Relaxed structures from a DFT study of Zr(cyclo[CCHCHCHCH]) adsorbed on Si-terminated ZrSi2(021) (axes c < a < b)

They can include metastable forms and reference structures, such as a clean host or a free molecule. Learned potentials proposed many of the starting structures, and made any amorphous part.

A slab (C5H4Si36Zr19), relaxed in rev-vdW-DF2 with the first 30 atoms held:
64
Lattice="9.9472 0 0 -3.7619 9.2084 0 0 0 27.5" pbc="T T F"
Si 2.498 0.55 6
Si 4.559 3.619 6
Si 6.621 6.689 6
Si 7.399 1.712 6.352
Si -0.487 4.781 6.352
Si 1.575 7.851 6.352
Zr 9.669 0.187 7.045
Zr 1.783 3.256 7.045
Zr 3.845 6.326 7.045
Zr 4.782 1.242 7.301
Zr 6.844 4.311 7.301
Zr -1.041 7.381 7.301
Si -0.833 2.787 7.993
Si 1.229 5.856 7.993
Si 3.291 8.926 7.993
Si 2.007 0.879 8.345
Si 4.068 3.949 8.345
Si 6.13 7.018 8.345
Si 5.917 2.707 9.291
Si -1.969 5.777 9.291
Si 0.093 8.846 9.291
Si 8.756 0.8 9.642
Si 0.871 3.869 9.642
Si 2.932 6.939 9.642
Zr 3.141 2.345 10.335
Zr 5.202 5.414 10.335
Zr -2.683 8.484 10.335
Zr 6.14 0.33 10.591
Zr 8.202 3.4 10.591
Zr 0.316 6.469 10.591
Si 0.522 1.877 11.288
Si 2.579 4.947 11.251
Si 4.627 8.016 11.274
Si 5.399 3.065 11.668
Si -2.469 6.097 11.665
Si -0.421 9.186 11.651
Si 7.2 1.817 12.59
Si -0.621 4.852 12.592
Si 1.401 8.021 12.59
Si 2.23 3.025 12.917
Si 4.363 6.025 12.981
Si -3.586 9.003 13.023
Zr -1.233 7.456 13.625
Zr 4.513 1.441 13.661
Zr 6.662 4.454 13.67
Zr -0.469 2.408 13.787
Zr 1.708 5.679 13.754
Zr 3.726 8.621 13.848
Si 1.883 0.759 14.517
Si 4.004 4.157 14.591
Si 5.929 7.087 14.571
Si 6.967 1.955 14.925
Si 1.181 8.139 14.934
Si -0.697 4.952 14.983
Zr 1.757 3.258 15.665
C 1.607 1.011 16.374
H 9.334 1.386 16.508
C 0.392 1.614 16.867
H 3.731 1.303 17.061
C 2.675 1.541 17.183
C 0.724 2.525 17.904
C 2.135 2.479 18.095
H 0.024 3.13 18.477
H 2.697 3.051 18.831

A slab (C5H4Si36Zr19), relaxed in rev-vdW-DF2 with the first 30 atoms held:
64
Lattice="9.9472 0 0 -3.7619 9.2084 0 0 0 27.5" pbc="T T F"
Si 2.498 0.55 6
Si 4.559 3.619 6
Si 6.621 6.689 6
Si 7.399 1.712 6.352
Si -0.487 4.781 6.352
Si 1.575 7.851 6.352
Zr 9.669 0.187 7.045
Zr 1.783 3.256 7.045
Zr 3.845 6.326 7.045
Zr 4.782 1.242 7.301
Zr 6.844 4.311 7.301
Zr -1.041 7.381 7.301
Si -0.833 2.787 7.993
Si 1.229 5.856 7.993
Si 3.291 8.926 7.993
Si 2.007 0.879 8.345
Si 4.068 3.949 8.345
Si 6.13 7.018 8.345
Si 5.917 2.707 9.291
Si -1.969 5.777 9.291
Si 0.093 8.846 9.291
Si 8.756 0.8 9.642
Si 0.871 3.869 9.642
Si 2.932 6.939 9.642
Zr 3.141 2.345 10.335
Zr 5.202 5.414 10.335
Zr -2.683 8.484 10.335
Zr 6.14 0.33 10.591
Zr 8.202 3.4 10.591
Zr 0.316 6.469 10.591
Si 0.516 1.877 11.308
Si 2.57 4.955 11.281
Si 4.643 8.021 11.308
Si -2.475 6.126 11.649
Si -0.421 9.182 11.649
Si 5.437 3.03 11.652
Si 7.308 1.772 12.586
Si -0.654 4.892 12.594
Si 1.41 7.964 12.594
Si -3.603 9.101 12.932
Si 2.258 2.971 12.979
Si 4.289 5.995 12.979
Zr 4.56 1.396 13.594
Zr 6.617 4.459 13.594
Zr -1.303 7.557 13.627
Zr -0.387 2.515 13.857
Zr 1.643 5.578 13.873
Zr 3.711 8.616 13.857
Si 3.859 4.09 14.542
Si 2.061 1.068 14.553
Si 5.976 6.897 14.553
Si -0.908 5.073 14.921
Si 1.146 8.13 14.921
Si 6.774 2.131 14.953
Zr -3.723 9.182 15.699
C 7.946 1.343 16.202
H -0.534 2.997 16.672
H 3.209 8.568 16.67
C 7.788 0.06 16.849
C 9.074 1.975 16.85
C -0.386 1.113 17.873
C 5.009 9.143 17.873
H 5.111 8.297 18.549
H 0.436 1.337 18.551

A slab (C5H4Si36Zr19), relaxed in rev-vdW-DF2 with the first 30 atoms held:
64
Lattice="9.9472 0 0 -3.7619 9.2084 0 0 0 27.5" pbc="T T F"
Si 2.498 0.55 6
Si 4.559 3.619 6
Si 6.621 6.689 6
Si 7.399 1.712 6.352
Si -0.487 4.781 6.352
Si 1.575 7.851 6.352
Zr 9.669 0.187 7.045
Zr 1.783 3.256 7.045
Zr 3.845 6.326 7.045
Zr 4.782 1.242 7.301
Zr 6.844 4.311 7.301
Zr -1.041 7.381 7.301
Si -0.833 2.787 7.993
Si 1.229 5.856 7.993
Si 3.291 8.926 7.993
Si 2.007 0.879 8.345
Si 4.068 3.949 8.345
Si 6.13 7.018 8.345
Si 5.917 2.707 9.291
Si -1.969 5.777 9.291
Si 0.093 8.846 9.291
Si 8.756 0.8 9.642
Si 0.871 3.869 9.642
Si 2.932 6.939 9.642
Zr 3.141 2.345 10.335
Zr 5.202 5.414 10.335
Zr -2.683 8.484 10.335
Zr 6.14 0.33 10.591
Zr 8.202 3.4 10.591
Zr 0.316 6.469 10.591
Si 0.522 1.881 11.268
Si 2.572 4.954 11.283
Si 4.642 8.013 11.267
Si 5.433 3.032 11.682
Si -2.497 6.121 11.677
Si -0.425 9.205 11.677
Si 7.281 1.79 12.563
Si -0.662 4.925 12.595
Si 1.376 7.958 12.594
Si 2.294 2.95 13.007
Si 4.322 5.967 13.006
Si -3.591 9.094 12.95
Zr 4.606 1.391 13.683
Zr 6.639 4.417 13.684
Zr -1.298 7.553 13.672
Zr -0.385 2.557 13.767
Zr 3.673 8.597 13.765
Zr 1.672 5.559 13.87
Si 1.931 1.054 14.57
Si 3.892 4.068 14.576
Si 5.941 7.021 14.568
Si -0.867 5.051 14.937
Si 1.181 8.101 14.935
Si 7.111 1.903 15.109
Zr 9.652 0.195 15.766
C 7.775 1.437 16.832
H 3.165 8.582 17.118
H -0.595 3.005 17.155
C 7.713 0.095 17.338
C 8.987 2 17.358
C 5.095 9.053 18.145
C -0.301 1.027 18.158
H 0.631 1.171 18.702
H 5.312 8.128 18.675

A slab (C5H4Si36Zr19), relaxed in rev-vdW-DF2 with the first 30 atoms held:
64
Lattice="9.9472 0 0 -3.7619 9.2084 0 0 0 27.5" pbc="T T F"
Si 2.498 0.55 6
Si 4.559 3.619 6
Si 6.621 6.689 6
Si 7.399 1.712 6.352
Si -0.487 4.781 6.352
Si 1.575 7.851 6.352
Zr 9.669 0.187 7.045
Zr 1.783 3.256 7.045
Zr 3.845 6.326 7.045
Zr 4.782 1.242 7.301
Zr 6.844 4.311 7.301
Zr -1.041 7.381 7.301
Si -0.833 2.787 7.993
Si 1.229 5.856 7.993
Si 3.291 8.926 7.993
Si 2.007 0.879 8.345
Si 4.068 3.949 8.345
Si 6.13 7.018 8.345
Si 5.917 2.707 9.291
Si -1.969 5.777 9.291
Si 0.093 8.846 9.291
Si 8.756 0.8 9.642
Si 0.871 3.869 9.642
Si 2.932 6.939 9.642
Zr 3.141 2.345 10.335
Zr 5.202 5.414 10.335
Zr -2.683 8.484 10.335
Zr 6.14 0.33 10.591
Zr 8.202 3.4 10.591
Zr 0.316 6.469 10.591
Si 4.632 8.025 11.213
Si 0.521 1.894 11.265
Si 2.567 4.939 11.265
Si 5.412 3.043 11.669
Si -2.464 6.109 11.651
Si -0.409 9.186 11.669
Si 7.258 1.816 12.612
Si -0.653 4.893 12.601
Si 1.425 7.941 12.611
Si 2.288 2.916 13.01
Si 4.313 5.961 12.996
Si -3.526 9.1 12.996
Zr 6.621 4.47 13.64
Zr -1.273 7.527 13.64
Zr 4.576 1.38 13.651
Zr -0.354 2.492 13.826
Zr 1.683 5.523 13.825
Zr 3.771 8.602 13.754
Si 5.983 7.117 14.426
Si 1.859 0.995 14.521
Si 3.904 4.039 14.518
Si -0.845 5.022 14.943
Si 7.022 2.049 14.992
Si 1.118 8.071 14.991
C 4.96 7.799 15.965
H -0.075 0.447 16.53
H 3.669 6.027 16.493
Zr 2.971 9.137 16.48
C 4.141 6.954 16.816
C 5.427 8.864 16.836
C 4.069 7.514 18.106
C 4.869 8.7 18.119
H 3.513 7.106 18.949
H 8.792 0.147 18.974

A slab (C5H4Si36Zr19), relaxed in rev-vdW-DF2 with the first 30 atoms held:
64
Lattice="9.9472 0 0 -3.7619 9.2084 0 0 0 27.5" pbc="T T F"
Si 2.498 0.55 6
Si 4.559 3.619 6
Si 6.621 6.689 6
Si 7.399 1.712 6.352
Si -0.487 4.781 6.352
Si 1.575 7.851 6.352
Zr 9.669 0.187 7.045
Zr 1.783 3.256 7.045
Zr 3.845 6.326 7.045
Zr 4.782 1.242 7.301
Zr 6.844 4.311 7.301
Zr -1.041 7.381 7.301
Si -0.833 2.787 7.993
Si 1.229 5.856 7.993
Si 3.291 8.926 7.993
Si 2.007 0.879 8.345
Si 4.068 3.949 8.345
Si 6.13 7.018 8.345
Si 5.917 2.707 9.291
Si -1.969 5.777 9.291
Si 0.093 8.846 9.291
Si 8.756 0.8 9.642
Si 0.871 3.869 9.642
Si 2.932 6.939 9.642
Zr 3.141 2.345 10.335
Zr 5.202 5.414 10.335
Zr -2.683 8.484 10.335
Zr 6.14 0.33 10.591
Zr 8.202 3.4 10.591
Zr 0.316 6.469 10.591
Si 0.506 1.877 11.303
Si 2.573 4.959 11.296
Si 4.638 8.03 11.301
Si 5.41 2.99 11.605
Si -2.433 6.161 11.614
Si -0.414 9.171 11.651
Si 7.229 1.827 12.646
Si -0.651 4.89 12.624
Si 1.437 7.937 12.574
Si 2.24 2.899 13.042
Si 4.301 6.027 13.006
Si -3.555 9.048 13.05
Zr 6.621 4.469 13.414
Zr 4.542 1.347 13.591
Zr -1.26 7.54 13.641
Zr 1.642 5.558 13.843
Zr -0.397 2.49 13.879
Zr 3.731 8.648 13.89
Si 4.052 4.003 14.44
Si 1.816 0.987 14.556
Si 5.955 7.043 14.572
Si 1.217 8.097 14.909
Si 6.96 2.094 15.019
Si -0.905 5.054 15.009
C 4.12 4.28 16.307
Zr 6.505 4.699 16.254
H 3.946 6.505 16.613
H 4.706 2.214 17.002
C 4.297 5.545 16.981
C 4.702 3.286 17.184
C 5.004 5.331 18.188
C 5.255 3.937 18.315
H 5.298 6.101 18.901
H 5.764 3.451 19.146
